Relaxed surfaces of ThY8C2N4F6 (C2/m)

Miller indices refer to the conventional cell with roughly a = 6.2 Å, b = 10.8 Å, c = 9.4 Å, beta = 102.7°. A slab's termination, or an adsorbate's site, needn't be the most stable one. Unless it was free, the lattice is the bulk crystal's, which may come from another functional.

A (001) slab (4 C, 12 F, 8 N, 2 Th and 16 Y atoms), relaxed in r2SCAN:
42
Lattice="6.1963 0 0 3.0755 5.3791 0 0 0 32.8111" pbc="T T F"
F 5.17 1.769 7.788
F 2.062 3.562 7.792
F 5.156 5.358 7.792
Y 3.092 1.783 8.956
Y 6.189 3.58 8.956
Y 3.098 5.341 8.954
N 1.037 1.766 10.192
C 4.132 3.558 10.231
N 7.224 5.356 10.192
Th 5.179 1.754 11.745
Y 2.074 3.548 11.744
Y 5.162 5.34 11.744
N 3.125 1.742 13.303
N 6.208 3.531 13.303
C 3.104 5.33 13.264
Y 1.069 1.726 14.532
Y 4.139 3.546 14.543
Y 7.242 5.307 14.532
F 5.19 1.735 15.681
F 2.073 3.53 15.667
F 5.178 5.331 15.667
F 1.068 1.736 17.144
F 4.148 3.531 17.13
F 7.235 5.313 17.144
Y 5.199 1.72 18.268
Y 2.072 3.54 18.279
Y 5.171 5.337 18.279
N 3.129 1.734 19.508
N 6.213 3.523 19.508
C 3.113 5.315 19.547
Y 1.067 1.718 21.067
Th 4.159 3.512 21.066
Y 7.251 5.305 21.067
C 5.206 1.708 22.58
N 2.104 3.499 22.62
N 5.19 5.289 22.62
Y 3.149 1.686 23.855
Y 6.245 3.482 23.855
Y 3.119 5.304 23.857
F 1.08 1.703 25.02
F 4.168 3.497 25.023
F 7.257 5.287 25.02

A (13-3) slab (10 C, 30 F, 20 N, 5 Th and 40 Y atoms), relaxed in r2SCAN:
105
Lattice="10.7584 0 0 -3.6588 12.4695 0 0 0 25.5124" pbc="T T F"
F 1.775 7.968 7.609
F 1.782 4.814 7.736
F 5.335 4.793 7.724
F 8.928 4.807 7.714
F 5.306 7.918 7.697
Y -0.028 3.349 7.988
Y 3.539 3.281 7.965
Y 7.156 3.293 7.952
F -1.833 7.717 8.004
N 1.767 1.705 8.146
C 8.96 1.702 8.138
N 5.351 1.715 8.18
Th -3.654 12.466 8.172
Y 3.617 0.005 8.396
Y 7.137 0.013 8.375
Y 3.527 9.101 8.435
Y 7.133 9.004 8.468
Y -0.034 9.064 8.455
C -1.843 10.693 8.488
N 1.743 10.683 8.595
N 5.306 10.662 8.566
F 7.063 7.041 9.846
F 0.051 7.058 9.846
F 3.525 7.053 9.775
Y 8.917 5.46 10.033
Y 1.774 5.414 10.071
Y 5.316 5.432 10.059
C 3.547 3.824 10.217
N -0.035 3.865 10.176
N 7.147 3.87 10.169
Y 1.775 2.027 10.58
Th 5.369 2.046 10.617
Y 8.954 2.038 10.567
F 3.518 9.413 10.641
N 0.006 0.141 10.703
F -0.063 9.434 10.668
F 7.137 9.428 10.658
N 3.585 0.141 10.786
C 7.175 0.176 10.808
Y -1.851 11.034 10.82
Y 5.312 11.05 10.84
Y 1.743 11.021 10.873
Y -0.056 7.558 12.344
Y 3.511 7.553 12.316
Y 7.142 7.551 12.302
N 1.749 6.001 12.404
N 5.332 6.007 12.355
C 8.928 5.976 12.387
F -1.836 9.139 12.409
F 1.725 9.128 12.386
F 5.333 9.142 12.352
Y 7.162 4.119 12.739
Th -0.026 4.116 12.756
Y 3.544 4.113 12.773
N 8.957 2.232 13.109
C 1.779 2.256 13.126
F -1.875 11.562 13.103
F 5.323 11.574 13.127
Y 0.004 0.674 13.169
Y 3.564 0.681 13.21
Y 7.195 0.679 13.197
N 5.374 2.225 13.157
F 1.715 11.56 13.16
Y 5.305 9.681 14.64
C 3.531 8.056 14.704
N 7.122 8.091 14.727
Y -1.86 9.668 14.692
Y 1.736 9.652 14.672
N -0.058 8.091 14.809
F 7.11 11.268 14.845
Y 1.752 6.194 14.945
Th 5.338 6.187 14.895
Y 8.931 6.205 14.933
F -0.089 11.274 14.854
F 3.53 11.289 14.872
N -0.017 4.367 15.337
N 3.559 4.362 15.343
C 7.159 4.408 15.296
Y 8.932 2.818 15.441
Y 1.789 2.772 15.48
Y 5.39 2.8 15.453
F -0.104 1.175 15.666
F 3.643 1.191 15.667
F 7.181 1.179 15.737
N 1.742 10.04 16.946
N 5.305 10.019 16.918
C -1.868 10.008 17.024
Y -0.086 11.698 17.044
Y 3.569 8.219 17.137
Y 7.089 8.228 17.116
Y 3.52 11.6 17.077
Y 7.081 11.638 17.057
N 5.355 6.518 17.332
Th -0.056 8.236 17.341
N -1.819 6.527 17.366
C 1.746 6.53 17.375
F 1.781 0.515 17.508
Y -0.024 4.883 17.525
Y 7.168 4.951 17.547
Y 3.55 4.939 17.56
F 5.4 0.314 17.815
F 1.778 3.426 17.798
F 5.371 3.439 17.789
F 8.924 3.418 17.777
F 8.931 0.264 17.903

A (100) slab (8 C, 24 F, 16 N, 4 Th and 32 Y atoms), relaxed in r2SCAN:
84
Lattice="9.5389 0 0 0 10.7192 0 0 0 29.1106" pbc="T T F"
F 3.039 3.611 7.388
F 3.039 7.108 7.388
F 3.202 0 7.464
Y 2.237 1.755 8.503
Y 2.267 5.36 8.523
Y 2.237 8.964 8.503
C 0.966 0 9.436
N 0.989 3.615 9.46
N 0.989 7.104 9.46
Th 8.807 5.36 10.11
Y 8.882 1.763 10.199
Y 8.882 8.956 10.199
F 3.461 1.847 10.341
F 3.463 5.36 10.345
F 3.461 8.873 10.341
C 7.237 0 10.825
N 7.256 3.61 10.843
N 7.256 7.11 10.843
Y 5.782 1.8 11.399
Y 5.782 8.919 11.399
Y 5.765 5.36 11.464
Y 1.914 0 11.581
Y 1.9 3.543 11.605
Y 1.9 7.176 11.605
F 4.299 0 12.09
F 4.313 3.577 12.111
F 4.313 7.142 12.111
N 0.5 1.799 12.337
C 0.435 5.36 12.273
N 0.5 8.92 12.337
Th 8.217 0 13.084
Y 8.231 3.561 13.088
Y 8.231 7.158 13.088
N 6.421 1.781 13.699
C 6.467 5.36 13.701
N 6.421 8.938 13.699
F 2.533 0 13.879
F 2.527 3.575 13.879
F 2.527 7.145 13.879
Y 5.02 0 14.447
Y 5.028 3.564 14.416
Y 5.028 7.155 14.416
Y 1.203 1.796 14.694
Y 1.212 5.36 14.663
Y 1.203 8.924 14.694
F 3.705 1.785 15.232
F 3.698 5.36 15.232
F 3.705 8.934 15.232
C 9.304 0 15.409
N 9.35 3.579 15.411
N 9.35 7.141 15.411
Y 7.539 1.798 16.023
Th 7.553 5.36 16.027
Y 7.539 8.921 16.023
C 5.796 0 16.837
N 5.732 3.56 16.774
N 5.732 7.159 16.774
F 1.919 1.782 16.999
F 1.933 5.36 17.021
F 1.919 8.937 16.999
Y 4.331 1.817 17.505
Y 4.317 5.36 17.53
Y 4.331 8.903 17.505
Y 0.467 0 17.647
Y 0.449 3.56 17.711
Y 0.449 7.159 17.711
N 8.515 1.75 18.267
C 8.533 5.36 18.286
N 8.515 8.969 18.267
F 2.769 0 18.766
F 2.77 3.513 18.77
F 2.77 7.206 18.77
Y 6.889 3.596 18.911
Y 6.889 7.123 18.911
Th 6.964 0 19.001
N 5.242 1.744 19.651
C 5.265 5.36 19.674
N 5.242 8.975 19.651
Y 3.965 0 20.588
Y 3.995 3.604 20.608
Y 3.995 7.115 20.608
F 3.029 5.36 21.647
F 3.192 1.748 21.723
F 3.192 8.971 21.723

A (101) slab (10 C, 30 F, 20 N, 5 Th and 40 Y atoms), relaxed in r2SCAN:
105
Lattice="10.7192 0 0 0 12.4461 0 0 0 25.5773" pbc="T T F"
F 5.36 8.909 7.695
F 1.761 12.066 7.65
F 8.958 12.066 7.65
F 1.787 8.94 7.759
F 8.933 8.94 7.759
Y 3.561 7.407 7.952
Y 7.159 7.407 7.952
Y 0 7.459 7.993
N 1.763 5.831 8.161
C 5.36 5.833 8.175
N 8.957 5.831 8.161
F 5.36 11.747 8.165
Th 0 4.142 8.269
Y 3.595 4.122 8.369
Y 7.125 4.122 8.369
Y 0 0.695 8.489
Y 3.587 0.721 8.482
Y 7.132 0.721 8.482
C 5.36 2.313 8.519
N 1.738 2.349 8.604
N 8.981 2.349 8.604
F 0 11.161 9.801
F 3.454 11.172 9.893
F 7.266 11.172 9.893
Y 5.36 9.613 10.021
Y 1.787 9.523 10.09
Y 8.932 9.523 10.09
C 0 7.94 10.227
N 3.581 7.992 10.182
N 7.138 7.992 10.182
Y 1.796 6.166 10.605
Th 5.36 6.182 10.604
Y 8.923 6.166 10.605
F 0 1.069 10.684
F 3.561 1.103 10.69
F 7.158 1.103 10.69
C 0 4.316 10.735
N 3.572 4.275 10.819
N 7.147 4.275 10.819
Y 1.797 2.711 10.884
Y 5.36 2.68 10.854
Y 8.923 2.711 10.884
Y 3.56 11.66 12.334
Y 7.159 11.66 12.334
F 1.777 0.803 12.422
F 5.36 0.811 12.423
F 8.942 0.803 12.422
N 1.78 10.121 12.433
C 5.36 10.092 12.393
N 8.939 10.121 12.433
Y 0 11.674 12.401
Th 0 8.243 12.789
Y 3.567 8.243 12.789
Y 7.153 8.243 12.789
N 1.78 6.364 13.145
N 8.939 6.364 13.145
F 1.777 3.236 13.155
F 5.36 3.228 13.154
F 8.942 3.236 13.155
Y 0 4.811 13.177
Y 3.56 4.826 13.243
Y 7.159 4.826 13.243
C 5.36 6.393 13.184
Y 1.797 1.328 14.693
Y 8.923 1.328 14.693
Y 5.36 1.359 14.723
C 0 12.169 14.843
N 3.572 12.21 14.758
N 7.147 12.21 14.758
F 3.561 2.936 14.887
F 7.158 2.936 14.887
F 0 2.97 14.893
Y 1.796 10.319 14.972
Th 5.36 10.303 14.973
Y 8.923 10.319 14.972
C 0 8.545 15.351
N 3.581 8.493 15.395
N 7.138 8.493 15.395
Y 1.787 6.962 15.487
Y 8.932 6.962 15.487
Y 5.36 6.872 15.556
F 3.454 5.313 15.684
F 7.266 5.313 15.684
F 0 5.324 15.776
N 1.738 1.69 16.973
N 8.981 1.69 16.973
C 5.36 1.726 17.058
Y 0 3.344 17.088
Y 3.587 3.318 17.095
Y 7.132 3.318 17.095
Y 3.595 12.363 17.208
Y 7.125 12.363 17.208
Th 0 12.343 17.308
F 5.36 4.738 17.413
N 1.763 10.654 17.416
C 5.36 10.652 17.402
N 8.957 10.654 17.416
Y 0 9.027 17.584
Y 3.561 9.079 17.625
Y 7.159 9.079 17.625
F 1.787 7.545 17.818
F 8.933 7.545 17.818
F 1.761 4.419 17.927
F 8.958 4.419 17.927
F 5.36 7.577 17.883

A (130) slab (8 C, 24 F, 16 N, 4 Th and 32 Y atoms), relaxed in r2SCAN with the first 33 atoms held:
84
Lattice="9.5389 0 0 -1.9844 10.5738 0 0 0 28.8168" pbc="T T F"
Y 5.059 4.634 12.033
Y 4.398 8.154 12.041
Y 5.702 1.134 12.053
C 0.378 1.939 12.526
N -0.246 5.47 12.534
N -0.908 8.999 12.527
C 6.515 3.104 13.211
N 5.817 6.618 13.21
N 5.155 10.147 13.202
Y 1.834 0.409 13.704
Y 1.191 3.909 13.684
Y 0.511 7.463 13.696
F 4.387 0.879 13.985
F 3.714 4.399 13.972
F 3.064 7.936 13.97
Y 8.216 1.617 14.407
Th 7.555 5.14 14.408
Y 6.893 8.664 14.41
F 2.506 2.345 14.847
F 1.856 5.882 14.844
F 1.183 9.402 14.832
Y 5.059 2.818 15.121
Y 4.379 6.372 15.133
Y 3.737 9.872 15.113
N 0.415 0.134 15.615
N -0.246 3.663 15.607
C -0.945 7.177 15.606
N 6.478 1.282 16.29
N 5.817 4.811 16.282
C 5.192 8.342 16.291
Y 1.172 2.127 16.776
Y 0.511 5.647 16.784
Y -0.132 9.147 16.764
F 5.474 1.066 7.763
F 3.589 7.976 8.276
F 4.277 4.398 8.436
Th -0.965 5.233 8.424
Y 7.855 8.808 8.489
Y 5.133 6.459 8.874
Y 4.41 9.952 8.914
Y 5.862 2.884 8.967
C -0.298 7.196 9.534
N 1.119 0.024 9.716
N 0.343 3.971 9.691
N 6.722 4.905 10.049
C 5.976 8.463 10.08
N 7.024 1.32 10.235
Y 1.714 2.192 10.494
F 4.371 2.697 10.634
F 2.967 9.67 10.609
F 3.692 6.195 10.705
Y 0.579 9.256 10.718
Y 1.268 5.74 10.763
Th 6.872 10.502 11.301
Y 8.22 3.457 11.377
Y 7.557 6.93 11.361
F 2.557 4.077 11.745
F 3.22 0.689 11.755
F 1.914 7.69 11.816
F 3.584 2.669 16.983
F 2.253 9.558 17.015
F 2.904 6.127 17.061
Y 7.471 3.351 17.537
Y 6.793 6.794 17.549
Th 6.191 10.311 17.537
Y 4.91 1.034 18.05
F 2.523 0.632 18.235
F 1.863 4.035 18.306
Y 4.415 4.563 18.346
Y 3.73 8.055 18.346
N -0.848 5.415 18.555
F 1.298 7.634 18.602
N -1.484 8.945 18.572
C 9.045 1.795 18.83
N 5.086 6.516 18.916
C 5.838 2.814 19.137
N 4.399 10.24 19.068
Y 1.107 0.306 19.927
Y 0.318 3.868 19.879
Y -0.479 7.306 19.853
Y 7.065 1.394 20.316
F 1.76 2.294 20.719
F 0.317 5.674 21.201
F -0.221 9.142 21.165

A (13-1) slab (8 C, 24 F, 16 N, 4 Th and 32 Y atoms), relaxed in r2SCAN:
84
Lattice="10.2189 0 0 3.8245 10.0556 0 0 0 27.5458" pbc="T T F"
Y 8.475 2.495 8.03
Y 9.769 5.995 8.006
Y 11.026 9.278 8.032
F 7.705 6.678 8.297
F 6.451 3.292 8.354
F 9.005 10.042 8.355
C 10.37 3.775 8.618
N 11.644 7.179 8.734
N 9.06 0.409 8.76
Th 2.544 4.788 9.238
Y 1.173 1.46 9.428
Y 3.713 8.216 9.382
N 3.338 2.612 10.008
C 4.583 5.936 9.99
N 5.887 9.32 10.029
F 7.953 2.776 10.245
F 9.244 6.149 10.188
F 10.476 9.475 10.242
Y 6.707 7.084 10.317
Y 4.158 0.394 10.431
Y 5.491 3.719 10.444
Y 9.765 4.019 10.912
Y 8.45 0.646 10.99
Y 11.049 7.37 10.976
F 6.05 1.577 11.309
F 7.338 4.975 11.271
F 8.574 8.251 11.327
N 11.806 5.157 11.516
N 10.495 1.833 11.593
C 13.067 8.518 11.649
Y 3.834 6.24 12.245
Y 2.542 2.895 12.269
Th 5.101 9.585 12.31
C 3.529 0.62 12.91
N 4.849 3.962 12.879
N 6.091 7.336 12.926
F 9.173 4.276 13.101
F 7.855 0.885 13.175
F 10.439 7.593 13.157
Y 6.798 5.181 13.545
Y 5.515 1.774 13.558
Y 8.069 8.507 13.577
Y 9.803 2.111 13.988
Y 11.074 5.434 13.969
Y 12.345 8.76 14
F 7.463 3 14.371
F 8.703 6.348 14.389
F 9.97 9.665 14.445
C 1.57 3.266 14.636
N 2.832 6.605 14.62
N 4.074 9.979 14.667
Th 3.823 4.356 15.236
Y 2.557 0.99 15.277
Y 5.09 7.701 15.3
C 6.076 5.423 15.897
N 4.823 2.053 15.952
N 7.337 8.784 16.03
F 9.269 2.308 16.237
F 10.569 5.69 16.219
F 11.805 8.966 16.274
Y 6.869 3.239 16.556
Y 8.094 6.571 16.57
Y 9.378 9.922 16.634
Y 9.827 0.166 17.102
Y 11.16 3.491 17.115
Y 12.435 6.857 17.229
F 7.365 1.11 17.301
F 8.666 4.466 17.304
F 9.898 7.792 17.358
N 1.761 1.274 17.538
N 3.036 4.621 17.517
C 4.34 8.005 17.556
Y 3.926 2.426 18.117
Y 5.21 5.725 18.163
Th 6.38 9.153 18.307
N 6.258 3.476 18.786
N 7.499 6.762 18.811
C 4.948 0.111 18.928
F 8.867 0.593 19.192
F 10.138 3.899 19.191
F 11.438 7.263 19.249
Y 6.843 1.39 19.515
Y 8.117 4.663 19.513
Y 9.374 7.946 19.54
